Relaxed structures from a DFT study of interstitial Hf near the interface of monoclinic HfO2(001) on amorphous SiO2

They can include metastable forms and reference structures, such as a clean host or a free molecule. Learned potentials proposed many of the starting structures, and made any amorphous part.

A periodic cell (Hf51O178Si39), relaxed in HSE06:
268
Lattice="11.4649 0 0 0.1224 11.5557 0 0 0 26.6217" pbc="T T T"
O 10.517 1.773 0.074
O 5.994 4.065 0.143
O 7.925 8.882 0.084
O 1.283 6.714 0.164
O 3.689 11.305 0.226
O 0.665 9.287 0.475
O 7.419 0.167 0.648
O 9.633 5.265 0.557
O 5.487 7.019 0.568
O 2.887 2.441 0.703
Hf 3.587 6.668 0.735
Hf 10.049 9.015 0.977
Hf 5.605 11.449 0.994
Hf 0.879 2.179 1.116
Hf 7.775 4.382 1.112
Hf 9.11 0.777 1.349
Hf 4.588 3.191 1.5
Hf 2.513 10.106 1.46
Hf 0.172 5.546 1.553
Hf 6.851 7.893 1.608
O 1.264 0.283 1.733
O 8.353 2.685 1.869
O 3.701 4.985 1.884
O 5.887 9.631 1.855
O 10.685 7.335 1.97
O 5.474 1.438 2.408
O 7.768 6.096 2.355
O 10.14 10.691 2.359
O 0.971 3.755 2.485
O 3.312 8.351 2.491
O 10.886 1.725 2.691
O 6.334 3.997 2.736
O 8.645 8.632 2.675
O 1.646 6.256 2.835
O 3.988 10.954 2.776
O 10.381 5.094 3.205
O 1.314 9.748 3.224
O 8.149 0.545 3.266
O 3.611 2.875 3.341
O 5.907 7.509 3.409
Hf 0.377 11.544 3.602
Hf 7.195 2.301 3.697
Hf 2.619 4.653 3.733
Hf 9.536 6.938 3.667
Hf 4.867 9.277 3.72
Hf 3.989 1.024 4.096
Hf 10.911 3.318 4.104
Hf 6.343 5.645 4.131
Hf 1.792 7.947 4.065
Hf 8.687 10.28 4.067
O 1.969 0.767 4.405
O 6.676 9.989 4.437
O 8.906 3.013 4.499
O 4.361 5.357 4.508
O 11.247 7.564 4.529
O 5.896 1.302 5.046
O 10.569 10.541 5.001
O 1.328 3.61 5.09
O 8.242 5.909 5.056
O 3.665 8.222 5.119
O 11.182 1.448 5.313
O 6.643 3.757 5.347
O 8.98 8.365 5.345
O 4.405 10.689 5.338
O 2.1 6.05 5.406
O 10.533 4.369 5.927
O 1.392 8.956 5.883
O 8.306 11.275 5.896
O 3.622 1.993 5.953
O 5.994 6.595 6.005
Hf 1.603 1.72 6.287
Hf 8.531 4.044 6.32
Hf 10.882 8.609 6.313
Hf 6.309 10.942 6.281
Hf 3.968 6.34 6.362
Hf 9.927 0.402 6.681
Hf 5.354 2.74 6.722
Hf 3.124 9.635 6.724
Hf 0.793 5.051 6.777
Hf 7.727 7.339 6.757
O 2.151 11.421 7.028
O 8.995 2.22 7.114
O 4.407 4.523 7.145
O 6.749 9.115 7.094
O 11.341 6.846 7.214
O 10.904 10.268 7.615
O 6.236 1.031 7.653
O 1.677 3.34 7.706
O 8.595 5.651 7.725
O 4.028 7.951 7.742
O 0.127 1.277 7.935
O 4.811 10.507 7.921
O 7.051 3.612 7.968
O 2.479 5.902 8.034
O 9.381 8.183 8.021
O 8.847 0.065 8.497
O 4.327 2.432 8.548
O 2.028 9.284 8.491
O 11.176 4.694 8.598
O 6.686 7.021 8.651
Hf 7.937 1.856 8.886
Hf 5.694 8.796 8.926
Hf 1.11 11.097 8.863
Hf 3.351 4.2 8.972
Hf 10.252 6.502 9.052
Hf 4.725 0.584 9.278
Hf 9.396 9.821 9.347
Hf 0.183 2.884 9.366
Hf 7.121 5.196 9.408
Hf 2.509 7.541 9.443
O 2.726 0.258 9.649
O 7.412 9.523 9.73
O 9.661 2.425 9.854
O 5.119 4.892 9.86
O 0.546 7.086 9.914
O 6.61 0.836 10.248
O 11.273 10.122 10.186
O 2.042 3.175 10.302
O 8.983 5.342 10.338
O 4.447 7.732 10.372
O 0.487 0.982 10.542
O 7.353 3.283 10.511
O 5.16 10.225 10.505
O 2.855 5.595 10.639
O 9.709 7.888 10.735
O 4.339 1.61 11.065
O 2.129 8.815 11.097
O 8.995 10.943 11.131
O 11.272 3.867 11.24
Hf 2.342 1.212 11.52
O 6.743 6.126 11.511
Hf 9.232 3.625 11.559
Hf 4.735 5.923 11.623
Hf 7.08 10.466 11.598
Hf 0.126 8.23 11.707
Hf 6.147 2.201 11.785
Hf 10.784 11.521 11.831
Hf 3.869 9.463 11.884
Hf 1.57 4.59 12.034
O 3.026 11.13 12.322
Hf 8.406 7.045 12.425
O 7.535 8.777 12.393
O 5.032 3.868 12.486
O 1.472 6.865 12.585
O 11.055 9.823 12.7
O 9.659 1.641 12.782
O 2.568 2.895 12.847
O 7.224 0.672 12.869
O 7.642 3.068 13.022
O 9.344 4.966 13.046
O 4.024 7.701 12.981
O 5.457 10.522 13.087
O 0.718 0.664 13.158
O 10.482 7.077 13.21
O 3.301 5.389 13.279
Si 4.021 3.125 13.548
O 4.814 1.622 13.597
Si 8.274 1.703 13.631
O 0.465 4.771 13.643
Si 2.736 6.886 13.59
Si 10.577 5.569 13.929
Si 5.057 0.074 14.236
O 1.641 9.857 14.286
O 8.022 6.937 14.399
Si 0.861 11.31 14.485
O 3.922 3.529 15.066
O 2.343 7.438 15.062
O 10.815 11.03 15.051
O 3.938 11.14 15.101
O 8.229 1.684 15.254
O 6.176 0.252 15.376
O 10.351 5.317 15.516
O 9.028 9.085 15.508
Si 1.668 8.834 15.553
O 1.523 0.431 15.755
Si 8.241 7.682 15.797
O 0.131 8.683 16.003
Si 10.386 9.778 15.999
Si 6.922 1.395 16.223
Si 2.929 11.176 16.343
O 6.041 2.755 16.413
Si 4.652 3.602 16.492
O 6.835 7.978 16.516
O 2.52 9.631 16.69
O 4.825 5.176 16.792
O 9.058 6.886 16.978
Si 10.249 5.803 17.052
O 3.602 2.99 17.542
O 0.191 6.469 17.487
O 10.186 10.333 17.483
O 3.429 0.361 17.628
O 7.221 0.796 17.691
O 4.605 7.715 17.685
Si 4.233 6.154 17.948
Si 6.091 8.365 17.879
O 6.251 9.959 18.037
O 2.652 5.981 18.12
O 9.993 4.67 18.223
Si 3.137 1.743 18.436
O 1.559 1.786 18.747
Si 1.207 6.331 18.725
Si 7.042 11.162 18.777
Si 10.066 10.612 19.05
O 4.983 5.668 19.289
O 6.632 7.72 19.277
O 10.792 0.383 19.378
O 8.486 10.752 19.397
O 1.286 7.708 19.543
Si 10.694 4.381 19.691
O 0.643 5.173 19.701
Si 0.398 1.489 19.84
O 4.035 1.822 19.768
O 10.721 9.392 19.893
O 5.941 0.041 19.981
O 11.002 2.833 19.996
Si 6.114 6.446 20.13
O 7.369 5.489 20.396
Si 0.697 8.89 20.437
O 1.784 10.098 20.394
Si 4.822 0.863 20.801
O 9.781 4.868 20.937
O 1.163 0.98 21.196
O 5.393 6.828 21.544
Si 2.163 11.198 21.526
O 3.762 11.498 21.463
Si 8.313 4.942 21.583
O 5.673 1.689 21.897
O 5.342 4.239 22.049
O 0.533 8.424 21.985
O 7.783 3.476 22.079
Si 6.28 3.03 22.56
Si 4.992 5.699 22.638
O 8.241 6.028 22.813
O 1.672 10.557 22.958
O 3.483 5.627 23.121
Si 0.715 9.272 23.345
O 10.739 9.729 23.896
O 5.884 5.956 23.964
Si 7.35 6.568 24.058
O 4.075 0.127 24.248
O 6.249 2.88 24.164
O 1.416 4.917 24.217
O 7.263 8.17 24.202
O 10.245 0.645 24.282
Si 4.647 10.131 24.27
O 11.062 3.023 24.356
Si 2.999 4.797 24.441
O 3.375 3.219 24.532
O 1.315 8.369 24.543
O 8.3 10.473 24.486
O 10.479 5.489 24.728
Si 9.859 10.749 24.765
Si 0.153 4.392 24.998
Si 11.116 1.648 25.164
Si 7.364 9.402 25.252
Hf 3.311 1.473 25.48
O 8.005 6.042 25.467
O 5.907 10.134 25.497
O 1.209 1.339 25.584
Si 6.621 2.758 25.756
O 3.504 5.571 25.753
Si 9.588 6.205 25.834
O 10.1 7.694 26.036
Si 1.42 8.196 26.139
O 5.282 1.777 26.362
O 10.005 10.717 26.381
O 0.487 4.101 26.59
O 2.963 8.582 26.56

A periodic cell (Hf51O178Si39), relaxed in HSE06:
268
Lattice="11.4649 0 0 0.1224 11.5557 0 0 0 26.6217" pbc="T T T"
O 2.88 8.517 0.021
O 3.732 11.098 0.032
O 10.523 1.78 0.081
O 7.917 8.893 0.107
O 5.987 4.079 0.165
O 1.194 6.679 0.155
O 0.62 9.278 0.496
O 9.602 5.275 0.559
O 5.452 7.021 0.618
O 7.428 0.187 0.711
O 2.903 2.394 0.723
Hf 3.557 6.653 0.775
Hf 10.014 9.015 0.989
Hf 5.629 11.427 0.978
Hf 0.885 2.167 1.118
Hf 7.768 4.383 1.137
Hf 9.137 0.782 1.376
Hf 4.604 3.17 1.527
Hf 2.481 10.06 1.476
Hf 0.143 5.535 1.559
Hf 6.843 7.89 1.625
O 1.275 0.265 1.724
O 8.359 2.69 1.887
O 3.682 4.951 1.887
O 5.902 9.636 1.892
O 10.655 7.328 1.981
O 5.484 1.432 2.429
O 7.754 6.095 2.378
O 10.142 10.683 2.38
O 0.96 3.748 2.488
O 3.313 8.354 2.529
O 10.89 1.71 2.695
O 8.63 8.633 2.699
O 3.975 10.971 2.716
O 6.328 3.993 2.756
O 1.649 6.258 2.821
O 10.366 5.087 3.221
O 1.304 9.732 3.233
O 8.172 0.552 3.301
O 3.604 2.866 3.359
O 5.907 7.518 3.439
Hf 0.375 11.533 3.613
Hf 7.192 2.294 3.714
Hf 2.61 4.645 3.735
Hf 9.528 6.937 3.684
Hf 4.862 9.285 3.725
Hf 3.988 1.016 4.097
Hf 10.903 3.312 4.117
Hf 6.335 5.646 4.149
Hf 1.788 7.931 4.09
Hf 8.682 10.28 4.087
O 1.966 0.758 4.407
O 8.901 3.013 4.517
O 4.348 5.362 4.512
O 11.242 7.557 4.544
O 6.67 9.999 4.454
O 10.569 10.54 5.017
O 5.892 1.298 5.062
O 1.321 3.608 5.096
O 8.233 5.909 5.076
O 3.663 8.221 5.139
O 11.179 1.445 5.321
O 4.39 10.692 5.327
O 6.636 3.754 5.361
O 2.088 6.051 5.409
O 8.975 8.364 5.362
O 10.528 4.367 5.938
O 1.385 8.953 5.896
O 8.302 11.266 5.922
O 3.617 1.986 5.958
O 5.985 6.586 6.025
Hf 1.6 1.719 6.295
Hf 8.524 4.045 6.335
Hf 10.875 8.609 6.329
Hf 6.301 10.945 6.292
Hf 3.959 6.341 6.373
Hf 9.923 0.403 6.698
Hf 5.345 2.739 6.734
Hf 3.117 9.635 6.736
Hf 0.784 5.05 6.789
Hf 7.719 7.339 6.774
O 2.142 11.42 7.036
O 8.989 2.221 7.129
O 6.736 9.113 7.104
O 4.395 4.521 7.152
O 11.333 6.846 7.228
O 10.897 10.268 7.63
O 6.229 1.033 7.668
O 1.668 3.34 7.713
O 8.588 5.651 7.742
O 4.019 7.951 7.757
O 0.12 1.278 7.946
O 4.801 10.511 7.924
O 7.044 3.614 7.982
O 2.47 5.903 8.043
O 9.373 8.184 8.036
O 8.846 0.07 8.515
O 2.021 9.286 8.501
O 4.318 2.434 8.558
O 11.169 4.696 8.61
O 6.681 7.025 8.668
Hf 7.93 1.859 8.902
Hf 5.685 8.798 8.938
Hf 1.103 11.099 8.876
Hf 3.342 4.202 8.984
Hf 10.244 6.504 9.067
Hf 4.717 0.587 9.29
Hf 0.173 2.886 9.379
Hf 7.113 5.198 9.424
Hf 9.388 9.824 9.363
Hf 2.501 7.543 9.457
O 2.717 0.263 9.659
O 7.402 9.532 9.74
O 9.652 2.431 9.871
O 5.109 4.896 9.871
O 0.537 7.09 9.928
O 11.265 10.126 10.201
O 6.601 0.841 10.263
O 2.032 3.18 10.312
O 8.976 5.347 10.354
O 4.439 7.737 10.386
O 7.345 3.288 10.526
O 5.149 10.23 10.515
O 0.478 0.986 10.554
O 2.846 5.6 10.651
O 9.7 7.894 10.749
O 4.33 1.616 11.075
O 2.12 8.819 11.108
O 8.986 10.946 11.147
O 11.263 3.872 11.255
Hf 2.332 1.219 11.531
O 6.734 6.129 11.527
Hf 9.224 3.631 11.578
Hf 4.725 5.928 11.636
Hf 7.069 10.474 11.611
Hf 0.116 8.237 11.721
Hf 6.136 2.208 11.8
Hf 10.774 11.528 11.846
Hf 3.86 9.469 11.897
Hf 1.558 4.598 12.051
O 3.014 11.136 12.331
Hf 8.396 7.052 12.443
O 7.519 8.781 12.401
O 5.021 3.875 12.5
O 1.462 6.871 12.598
O 11.046 9.83 12.714
O 9.647 1.648 12.799
O 7.213 0.68 12.884
O 2.558 2.904 12.858
O 7.631 3.076 13.036
O 4.014 7.709 12.995
O 9.333 4.972 13.067
O 5.445 10.533 13.102
O 0.71 0.674 13.169
O 10.472 7.084 13.225
O 3.29 5.398 13.293
O 4.802 1.631 13.61
Si 8.262 1.711 13.648
Si 4.009 3.134 13.563
Si 2.725 6.894 13.605
O 0.453 4.78 13.661
Si 10.566 5.578 13.951
Si 5.046 0.085 14.253
O 1.631 9.87 14.3
O 8.014 6.956 14.416
Si 0.851 11.324 14.499
O 3.904 3.538 15.08
O 2.329 7.45 15.075
O 10.804 11.045 15.062
O 3.926 11.155 15.118
O 8.214 1.698 15.271
O 6.164 0.267 15.392
O 10.342 5.334 15.54
O 9.019 9.106 15.53
Si 1.657 8.848 15.568
O 1.511 0.445 15.769
Si 8.23 7.704 15.814
O 0.12 8.702 16.021
Si 10.378 9.8 16.02
Si 6.905 1.413 16.241
O 6.022 2.774 16.424
Si 2.916 11.191 16.361
Si 4.631 3.616 16.509
O 6.822 8.009 16.524
O 2.51 9.645 16.704
O 4.798 5.192 16.806
O 9.042 6.904 16.996
Si 10.235 5.823 17.077
O 0.177 6.489 17.509
O 10.185 10.363 17.502
O 3.407 0.377 17.648
O 3.583 3.003 17.559
O 7.198 0.822 17.712
O 4.591 7.736 17.691
Si 6.074 8.395 17.885
Si 4.217 6.176 17.964
O 6.226 9.99 18.048
O 2.637 6.006 18.151
O 9.976 4.7 18.259
Si 3.118 1.759 18.46
O 1.54 1.809 18.773
Si 1.19 6.361 18.752
Si 7.02 11.187 18.799
Si 10.052 10.644 19.07
O 4.979 5.696 19.301
O 6.622 7.754 19.281
O 10.767 0.421 19.404
O 8.469 10.772 19.406
O 1.27 7.744 19.56
Si 10.674 4.416 19.731
O 0.622 5.212 19.737
O 4.02 1.836 19.787
Si 0.381 1.52 19.871
O 10.708 9.427 19.915
O 5.925 0.06 20.01
O 10.991 2.869 20.034
Si 6.103 6.486 20.14
O 7.357 5.534 20.42
O 1.773 10.126 20.425
Si 0.683 8.922 20.462
Si 4.807 0.886 20.832
O 9.76 4.907 20.978
O 1.146 1.006 21.224
O 5.378 6.88 21.547
O 3.745 11.527 21.497
Si 8.291 5.01 21.625
Si 2.149 11.224 21.562
O 5.661 1.743 21.902
O 0.514 8.447 22.006
O 7.745 3.556 22.138
O 5.285 4.286 22.071
Si 6.239 3.086 22.583
Si 4.958 5.759 22.641
O 8.206 6.123 22.833
O 1.634 10.585 22.986
O 3.439 5.738 23.108
Si 0.692 9.29 23.371
O 10.71 9.739 23.922
O 5.848 5.994 23.972
Si 7.298 6.643 24.081
O 6.191 2.921 24.188
O 1.363 4.999 24.219
O 4.074 0.266 24.267
O 10.24 0.656 24.301
O 11.072 3.033 24.346
O 7.147 8.239 24.252
Si 2.948 4.909 24.419
O 3.34 3.331 24.478
O 8.274 10.506 24.519
O 1.272 8.369 24.567
O 10.415 5.471 24.732
Si 9.836 10.766 24.789
Si 4.262 10.277 24.886
Si 0.124 4.412 25.002
Si 11.119 1.665 25.166
Si 7.311 9.469 25.3
Hf 3.308 1.62 25.417
O 7.967 6.106 25.481
O 1.217 1.375 25.586
O 3.466 5.633 25.75
O 5.921 10.25 25.671
Si 6.606 2.778 25.766
Si 9.554 6.223 25.838
O 10.092 7.702 26.04
Si 1.347 8.166 26.157
O 5.263 1.799 26.391
O 9.986 10.735 26.408
O 0.471 4.096 26.589

A periodic cell (Hf51O178Si39, charge -1, net moment 1 μB), relaxed in HSE06:
268
Lattice="11.4649 0 0 0.1224 11.5557 0 0 0 26.6217" pbc="T T T"
O 10.485 1.79 0.09
O 7.923 8.837 0.116
O 1.259 6.681 0.161
O 3.623 11.277 0.224
O 6.016 4.158 0.318
O 0.651 9.264 0.46
O 9.615 5.271 0.57
O 5.492 7.03 0.562
O 2.875 2.454 0.708
Hf 3.605 6.629 0.698
O 7.391 0.07 0.777
Hf 10.031 9.002 0.986
Hf 5.546 11.423 1.002
Hf 0.879 2.173 1.113
Hf 7.703 4.402 1.156
Hf 9.081 0.773 1.357
Hf 4.654 3.196 1.436
Hf 0.151 5.535 1.55
Hf 2.49 10.089 1.457
Hf 6.83 7.888 1.637
O 1.237 0.27 1.741
O 8.277 2.641 1.841
O 3.68 4.979 1.878
O 5.832 9.595 1.863
O 10.669 7.331 1.981
O 5.47 1.431 2.412
O 7.744 6.095 2.407
O 10.132 10.674 2.379
O 0.95 3.752 2.486
O 3.291 8.355 2.534
O 10.871 1.724 2.7
O 8.63 8.623 2.696
O 6.333 3.984 2.832
O 1.616 6.249 2.849
O 3.976 10.961 2.772
O 10.363 5.089 3.218
O 1.285 9.736 3.235
O 8.185 0.55 3.32
O 3.611 2.875 3.341
O 5.888 7.503 3.445
Hf 0.358 11.535 3.596
Hf 7.187 2.283 3.707
Hf 2.623 4.637 3.708
Hf 9.522 6.927 3.675
Hf 4.841 9.271 3.726
Hf 3.978 1.042 4.075
Hf 10.902 3.312 4.099
Hf 1.78 7.934 4.067
Hf 8.68 10.272 4.073
Hf 6.331 5.636 4.157
O 1.956 0.766 4.406
O 6.663 9.996 4.437
O 8.894 3.028 4.501
O 4.345 5.357 4.525
O 11.229 7.558 4.542
O 10.559 10.53 5.022
O 5.879 1.29 5.058
O 1.318 3.601 5.092
O 8.233 5.904 5.089
O 3.651 8.208 5.144
O 11.165 1.441 5.321
O 4.385 10.676 5.344
O 6.636 3.745 5.392
O 2.083 6.044 5.416
O 8.964 8.358 5.362
O 10.527 4.362 5.939
O 1.379 8.95 5.895
O 8.294 11.255 5.922
O 3.611 1.989 5.958
O 5.981 6.581 6.041
Hf 1.594 1.717 6.275
Hf 8.524 4.04 6.325
Hf 10.872 8.606 6.313
Hf 6.292 10.938 6.273
Hf 3.95 6.335 6.365
Hf 9.918 0.393 6.681
Hf 5.341 2.731 6.724
Hf 3.113 9.629 6.724
Hf 0.785 5.045 6.769
Hf 7.717 7.332 6.765
O 2.138 11.417 7.034
O 8.982 2.21 7.119
O 6.731 9.106 7.099
O 4.391 4.514 7.155
O 11.328 6.839 7.223
O 10.893 10.264 7.63
O 6.227 1.027 7.663
O 1.668 3.338 7.711
O 8.588 5.646 7.747
O 4.015 7.949 7.76
O 0.117 1.276 7.94
O 4.8 10.505 7.927
O 7.047 3.609 7.988
O 2.468 5.902 8.042
O 9.371 8.179 8.034
O 8.845 0.064 8.511
O 2.017 9.281 8.5
O 4.317 2.426 8.56
O 11.168 4.691 8.608
O 6.682 7.021 8.674
Hf 7.929 1.852 8.887
Hf 5.685 8.792 8.926
Hf 1.101 11.095 8.859
Hf 3.342 4.196 8.97
Hf 10.248 6.498 9.052
Hf 4.721 0.579 9.277
Hf 9.39 9.819 9.346
Hf 0.177 2.881 9.361
Hf 7.118 5.19 9.409
Hf 2.505 7.54 9.441
O 2.72 0.249 9.657
O 7.406 9.523 9.734
O 9.654 2.427 9.859
O 5.113 4.892 9.864
O 0.54 7.089 9.919
O 11.265 10.116 10.194
O 6.603 0.83 10.254
O 2.034 3.168 10.307
O 8.975 5.347 10.357
O 4.438 7.728 10.383
O 0.479 0.978 10.541
O 7.348 3.279 10.518
O 5.154 10.219 10.51
O 2.846 5.59 10.639
O 9.703 7.885 10.748
O 4.334 1.603 11.071
O 2.123 8.82 11.102
O 8.987 10.939 11.138
O 11.267 3.866 11.245
Hf 2.336 1.206 11.515
O 6.737 6.124 11.53
Hf 9.229 3.626 11.56
Hf 4.731 5.923 11.618
Hf 7.074 10.459 11.598
Hf 0.123 8.233 11.706
Hf 6.142 2.196 11.782
Hf 10.775 11.518 11.825
Hf 3.86 9.462 11.887
Hf 1.566 4.585 12.027
O 3.027 11.133 12.338
Hf 8.411 7.041 12.42
O 7.534 8.771 12.399
O 5.025 3.859 12.482
O 1.469 6.867 12.581
O 11.048 9.826 12.707
O 9.655 1.641 12.782
O 2.56 2.89 12.846
O 7.219 0.672 12.871
O 7.635 3.071 13.021
O 4.018 7.709 12.992
O 9.347 4.958 13.059
O 5.459 10.518 13.09
O 0.708 0.658 13.152
O 10.488 7.073 13.211
O 3.3 5.391 13.271
Si 4.014 3.118 13.54
O 4.802 1.614 13.603
Si 8.268 1.706 13.625
O 0.472 4.771 13.647
Si 2.732 6.883 13.587
Si 10.583 5.567 13.932
Si 5.052 0.068 14.236
O 1.634 9.841 14.279
O 8.052 6.943 14.406
Si 0.851 11.295 14.47
O 3.917 3.538 15.053
O 2.334 7.423 15.064
O 10.81 11.021 15.054
O 3.943 11.11 15.103
O 8.224 1.698 15.248
O 6.17 0.261 15.375
O 10.368 5.316 15.523
Si 1.656 8.818 15.545
O 9.01 9.101 15.564
O 1.521 0.422 15.732
Si 8.253 7.672 15.812
O 0.116 8.662 15.985
Si 10.39 9.778 16.015
Si 6.919 1.407 16.214
Si 2.916 11.161 16.33
O 6.023 2.757 16.416
Si 4.633 3.603 16.485
O 6.836 7.925 16.523
O 2.496 9.621 16.686
O 4.814 5.175 16.788
O 9.076 6.88 16.991
Si 10.269 5.798 17.059
O 3.56 2.988 17.51
O 0.207 6.473 17.494
O 10.261 10.343 17.503
O 3.404 0.355 17.612
O 7.25 0.813 17.674
O 4.594 7.734 17.65
Si 4.243 6.172 17.937
Si 6.078 8.388 17.853
O 6.268 9.984 17.936
O 2.665 5.993 18.13
O 10.024 4.661 18.228
Si 3.11 1.74 18.413
Si 1.222 6.341 18.735
Si 7.054 11.158 18.73
O 1.537 1.779 18.75
Si 10.082 10.615 19.067
O 5.019 5.709 19.269
O 6.582 7.816 19.292
O 10.771 0.401 19.425
O 8.489 10.728 19.358
O 1.291 7.721 19.548
O 4.035 1.82 19.719
Si 10.715 4.394 19.707
O 0.67 5.176 19.706
O 5.931 0.013 19.915
Si 0.4 1.494 19.874
O 10.731 9.401 19.922
O 11.02 2.85 20.04
Si 6.106 6.52 20.14
O 7.406 5.624 20.385
O 1.798 10.111 20.391
Si 0.716 8.902 20.455
Si 4.838 0.86 20.741
O 9.801 4.932 20.927
O 1.185 0.976 21.213
O 3.794 11.502 21.424
O 5.35 6.868 21.541
Si 2.206 11.198 21.532
Si 8.324 5.013 21.563
O 5.709 1.738 21.762
O 5.336 4.28 21.92
O 7.787 3.528 21.963
O 0.58 8.432 22
Si 6.283 3.081 22.447
Si 4.963 5.692 22.6
O 8.232 6.048 22.828
O 1.769 10.539 22.965
O 3.456 5.587 23.08
Si 0.811 9.264 23.369
O 5.856 5.899 23.928
O 6.247 2.945 24.037
O 10.869 9.752 23.952
Si 7.307 6.53 24.081
Si 5.888 11.443 24.143
O 4.186 0.317 24.201
O 1.385 4.941 24.211
O 10.208 0.638 24.3
O 7.146 8.119 24.26
O 11.049 3.016 24.355
Si 2.97 4.775 24.416
O 3.302 3.201 24.52
O 1.393 8.324 24.544
O 8.407 10.291 24.469
O 10.45 5.475 24.731
Si 9.911 10.717 24.794
Si 0.135 4.389 24.998
Si 11.074 1.65 25.181
Si 6.73 1.947 25.299
Si 7.367 9.355 25.28
Hf 3.263 1.45 25.49
O 7.986 6.01 25.474
O 6.023 10.268 25.507
O 1.159 1.316 25.602
O 3.502 5.568 25.709
Si 9.565 6.195 25.843
O 10.084 7.686 26.032
Si 1.426 8.165 26.148
O 5.233 1.727 26.358
O 10.007 10.722 26.412
O 0.471 4.092 26.586
O 2.954 8.537 26.61
